Relaxed structures: R-3m AgScO2(0001) on I41/a BaMoO4(001)

10 cells of AgScO2(0001) on 3 of BaMoO4(001), with [1-100] along [100]; the film is strained by +4.8% and +0.8% in the plane and −1.1% along its normal. The learned potential PET-MAD placed the film on the substrate, for up to three pairs of terminations. DFT then relaxed up to 6 Å on each side of the interface, with the rest of the substrate held and the rest of the film rigid, and the same atoms of each slab alone.

The interface (30 Ag, 18 Ba, 18 Mo, 132 O and 30 Sc atoms), relaxed in r2SCAN+rVV10:
228
Lattice="5.5882 0 0 0 16.7646 0 0 0 50.4" pbc="T T F"
O 4.354 2.029 6.927
O 1.219 3.564 6.926
O 4.354 7.617 6.927
O 1.219 9.152 6.926
O 4.354 13.205 6.927
O 1.219 14.741 6.926
Ba 2.793 -0.001 7.862
Mo 5.584 2.792 7.917
Ba 2.793 5.587 7.862
Mo 5.584 8.38 7.917
Ba 2.793 11.176 7.862
Mo 5.584 13.969 7.917
O 0.779 1.482 8.856
O 4.805 4.098 8.865
O 0.779 7.07 8.856
O 4.805 9.687 8.865
O 0.779 12.658 8.856
O 4.805 15.275 8.865
O 3.495 1.492 10.027
O 2.093 4.094 10.027
O 3.495 7.08 10.027
O 2.093 9.683 10.027
O 3.495 12.669 10.027
O 2.093 15.271 10.027
Ba 5.588 0.001 11.007
Mo 2.795 2.794 11.01
Ba 5.588 5.589 11.007
Mo 2.795 8.382 11.01
Ba 5.588 11.177 11.007
Mo 2.795 13.97 11.01
O 1.496 2.102 12
O 4.093 3.486 12
O 1.496 7.69 12
O 4.093 9.074 12
O 1.496 13.278 12
O 4.093 14.663 12
O 4.093 0.692 13.172
O 1.496 4.896 13.172
O 4.093 6.28 13.172
O 1.496 10.484 13.172
O 4.093 11.868 13.172
O 1.496 16.073 13.172
Mo 2.794 0 14.164
Ba 0 2.794 14.164
Mo 2.794 5.588 14.164
Ba 0 8.382 14.164
Mo 2.794 11.176 14.164
Ba 0 13.97 14.164
O 2.102 1.299 15.157
O 3.486 4.29 15.157
O 2.102 6.887 15.157
O 3.486 9.878 15.157
O 2.102 12.475 15.157
O 3.486 15.466 15.157
O 4.896 1.299 16.328
O 0.692 4.29 16.328
O 4.896 6.887 16.328
O 0.692 9.878 16.328
O 4.896 12.475 16.328
O 0.692 15.466 16.328
Mo 0 0 17.32
Ba 2.794 2.794 17.32
Mo 0 5.588 17.32
Ba 2.794 8.382 17.32
Mo 0 11.176 17.32
Ba 2.794 13.97 17.32
O 1.299 0.692 18.313
O 4.29 4.896 18.313
O 1.299 6.28 18.313
O 4.29 10.484 18.313
O 1.299 11.868 18.313
O 4.29 16.073 18.313
O 4.29 2.102 19.484
O 1.299 3.486 19.484
O 4.29 7.69 19.484
O 1.299 9.074 19.484
O 4.29 13.278 19.484
O 1.299 14.663 19.484
Ba 2.807 0.013 20.422
Mo 0.006 2.786 20.483
Ba 2.807 5.579 20.479
Mo 0.004 8.377 20.476
Ba 2.8 11.179 20.466
Mo 0 13.97 20.486
O 0.718 1.502 21.48
O 4.909 4.078 21.487
O 0.695 7.075 21.465
O 4.89 9.651 21.488
O 0.687 12.658 21.47
O 4.83 15.232 21.481
O 1.911 15.232 22.348
O 3.616 1.466 22.553
O 2.071 9.713 22.581
O 3.544 12.632 22.639
O 2.084 4.078 22.653
O 3.487 7.003 22.662
Mo 2.702 14.019 23.377
Mo 2.888 2.759 23.529
Mo 2.752 8.373 23.548
Ba 0.071 5.639 23.709
Ba 5.567 11.084 23.728
Ba 0.05 16.751 23.728
O 1.395 13.397 24.398
O 3.842 14.946 24.364
O 4.211 3.441 24.506
O 1.42 7.775 24.505
O 1.691 1.938 24.551
O 4.022 9.083 24.567
Ag 1.062 3.041 26.315
Ag 3.714 4.615 26.31
Ag 4.157 7.675 26.323
Ag 1.098 12.658 26.423
Ag 4.136 14.283 26.424
O 0.327 1.125 27.779
O 3.107 2.805 27.813
O 0.323 4.412 27.799
O 3.179 6.111 27.756
O 0.298 7.765 27.842
O 3.143 9.42 27.823
O 0.345 11.169 27.812
O 3.122 12.824 27.822
O 0.34 14.468 27.84
O 3.142 16.116 27.813
Sc 2.196 1.032 28.703
Sc 4.958 2.7 28.85
Sc 2.17 7.835 28.77
Sc 4.987 9.462 28.778
Sc 2.225 11.082 28.787
Sc 4.99 16.21 28.769
Sc 2.177 4.384 28.942
Sc 5.026 6.139 28.896
Sc 2.196 14.53 28.876
Sc 4.988 12.793 28.954
O 4.046 1.07 29.8
O 1.264 2.742 29.818
O 4.074 4.439 29.82
O 1.308 6.102 29.809
O 4.049 7.765 29.814
O 1.274 9.458 29.802
O 4.073 11.114 29.819
O 1.296 12.791 29.827
O 4.08 14.5 29.828
O 1.267 16.198 29.803
Ag 4.065 1.074 31.879
Ag 1.271 2.75 31.879
Ag 4.065 4.427 31.879
Ag 1.271 6.103 31.879
Ag 4.065 7.779 31.879
Ag 1.271 9.456 31.879
Ag 4.065 11.133 31.879
Ag 1.271 12.809 31.879
Ag 4.065 14.485 31.879
Ag 1.271 16.162 31.879
O 4.059 1.073 33.943
O 1.265 2.75 33.943
O 4.059 4.426 33.943
O 1.265 6.103 33.943
O 4.059 7.779 33.943
O 1.265 9.456 33.943
O 4.059 11.132 33.943
O 1.265 12.809 33.943
O 4.059 14.485 33.943
O 1.265 16.162 33.943
Sc 0.34 1.073 34.94
Sc 3.135 2.75 34.94
Sc 0.34 4.426 34.94
Sc 3.135 6.103 34.94
Sc 0.34 7.779 34.94
Sc 3.135 9.456 34.94
Sc 0.34 11.132 34.94
Sc 3.135 12.808 34.94
Sc 0.34 14.485 34.94
Sc 3.135 16.161 34.94
O 2.21 1.072 35.937
O 5.004 2.749 35.937
O 2.21 4.425 35.937
O 5.004 6.102 35.937
O 2.21 7.778 35.937
O 5.004 9.455 35.937
O 2.21 11.131 35.937
O 5.004 12.807 35.937
O 2.21 14.484 35.937
O 5.004 16.16 35.937
Ag 2.202 1.074 38
Ag 4.996 2.75 38
Ag 2.202 4.427 38
Ag 4.996 6.103 38
Ag 2.202 7.779 38
Ag 4.996 9.456 38
Ag 2.202 11.133 38
Ag 4.996 12.809 38
Ag 2.202 14.485 38
Ag 4.996 16.162 38
O 2.226 1.08 40.054
O 4.964 2.754 40.064
O 2.226 4.433 40.054
O 4.964 6.107 40.064
O 2.226 7.786 40.054
O 4.964 9.46 40.064
O 2.226 11.139 40.054
O 4.964 12.813 40.064
O 2.226 14.492 40.054
O 4.964 16.166 40.064
Sc 1.254 2.76 40.992
Sc 1.254 6.113 40.992
Sc 1.254 9.466 40.992
Sc 1.254 12.819 40.992
Sc 1.254 16.171 40.992
Sc 4.098 1.085 41.09
Sc 4.098 4.438 41.09
Sc 4.098 7.791 41.09
Sc 4.098 11.144 41.09
Sc 4.098 14.497 41.09
O 0.358 1.081 42.008
O 0.358 4.434 42.008
O 0.358 7.786 42.008
O 0.358 11.139 42.008
O 0.358 14.492 42.008
O 3.123 2.754 42.097
O 3.123 6.107 42.097
O 3.123 9.46 42.097
O 3.123 12.813 42.097
O 3.123 16.166 42.097
Ag 2.139 1.08 43.409
Ag 2.139 4.433 43.409
Ag 2.139 7.786 43.409
Ag 2.139 11.139 43.409
Ag 2.139 14.492 43.409

The strained slab of R-3m AgScO2(0001) alone (30 Ag, 60 O and 30 Sc atoms), relaxed in r2SCAN+rVV10:
120
Lattice="5.5882 0 0 0 16.7646 0 0 0 30.24" pbc="T T F"
Ag 4.163 1.08 6.603
Ag 4.161 4.433 6.603
Ag 4.161 7.787 6.603
Ag 4.162 11.139 6.603
Ag 4.163 14.492 6.603
O 3.164 2.757 7.946
O 3.164 6.11 7.946
O 3.164 9.463 7.946
O 3.164 12.816 7.946
O 3.164 16.169 7.946
O 0.319 1.081 8.05
O 0.319 4.434 8.05
O 0.319 7.787 8.05
O 0.319 11.14 8.05
O 0.319 14.493 8.05
Sc 2.177 1.082 8.952
Sc 2.176 4.435 8.952
Sc 2.176 7.788 8.952
Sc 2.177 11.141 8.952
Sc 2.177 14.494 8.952
Sc 5.021 2.758 9.082
Sc 5.021 6.111 9.081
Sc 5.021 9.463 9.081
Sc 5.021 12.816 9.082
Sc 5.021 16.169 9.082
O 4.043 1.081 10.004
O 1.319 2.757 9.991
O 4.043 4.434 10.004
O 1.319 6.11 9.991
O 4.043 7.787 10.004
O 1.319 9.463 9.991
O 4.043 11.14 10.004
O 1.319 12.816 9.991
O 4.043 14.492 10.004
O 1.319 16.169 9.991
Ag 4.074 1.079 12.061
Ag 1.28 2.755 12.061
Ag 4.074 4.432 12.061
Ag 1.28 6.108 12.061
Ag 4.074 7.785 12.061
Ag 1.28 9.461 12.061
Ag 4.074 11.138 12.061
Ag 1.28 12.814 12.061
Ag 4.074 14.491 12.061
Ag 1.28 16.167 12.061
O 4.069 1.079 14.125
O 1.275 2.755 14.125
O 4.069 4.431 14.125
O 1.275 6.108 14.125
O 4.069 7.784 14.125
O 1.275 9.461 14.125
O 4.069 11.137 14.125
O 1.275 12.814 14.125
O 4.069 14.49 14.125
O 1.275 16.167 14.125
Sc 0.35 1.078 15.121
Sc 3.144 2.755 15.121
Sc 0.35 4.431 15.121
Sc 3.144 6.108 15.121
Sc 0.35 7.784 15.121
Sc 3.144 9.461 15.121
Sc 0.35 11.137 15.121
Sc 3.144 12.813 15.121
Sc 0.35 14.49 15.121
Sc 3.144 16.166 15.121
O 2.219 1.077 16.118
O 5.013 2.754 16.118
O 2.219 4.43 16.118
O 5.013 6.107 16.118
O 2.219 7.783 16.118
O 5.013 9.46 16.118
O 2.219 11.136 16.118
O 5.013 12.813 16.118
O 2.219 14.489 16.118
O 5.013 16.166 16.118
Ag 2.212 1.079 18.182
Ag 5.006 2.755 18.182
Ag 2.212 4.432 18.182
Ag 5.006 6.108 18.182
Ag 2.212 7.785 18.182
Ag 5.006 9.461 18.182
Ag 2.212 11.138 18.182
Ag 5.006 12.814 18.182
Ag 2.212 14.491 18.182
Ag 5.006 16.167 18.182
O 2.236 1.085 20.236
O 4.974 2.76 20.245
O 2.236 4.438 20.236
O 4.974 6.112 20.245
O 2.236 7.791 20.236
O 4.974 9.465 20.245
O 2.236 11.144 20.236
O 4.974 12.818 20.245
O 2.236 14.497 20.236
O 4.974 16.171 20.245
Sc 1.264 2.765 21.174
Sc 1.264 6.118 21.174
Sc 1.264 9.471 21.174
Sc 1.264 12.824 21.174
Sc 1.264 16.177 21.174
Sc 4.108 1.09 21.271
Sc 4.108 4.443 21.271
Sc 4.108 7.796 21.271
Sc 4.108 11.149 21.271
Sc 4.108 14.502 21.271
O 0.367 1.086 22.189
O 0.367 4.439 22.189
O 0.367 7.792 22.189
O 0.367 11.144 22.189
O 0.367 14.497 22.189
O 3.133 2.759 22.278
O 3.133 6.112 22.278
O 3.133 9.465 22.278
O 3.133 12.818 22.278
O 3.133 16.171 22.278
Ag 2.148 1.085 23.59
Ag 2.148 4.438 23.59
Ag 2.148 7.791 23.59
Ag 2.148 11.144 23.59
Ag 2.148 14.497 23.59
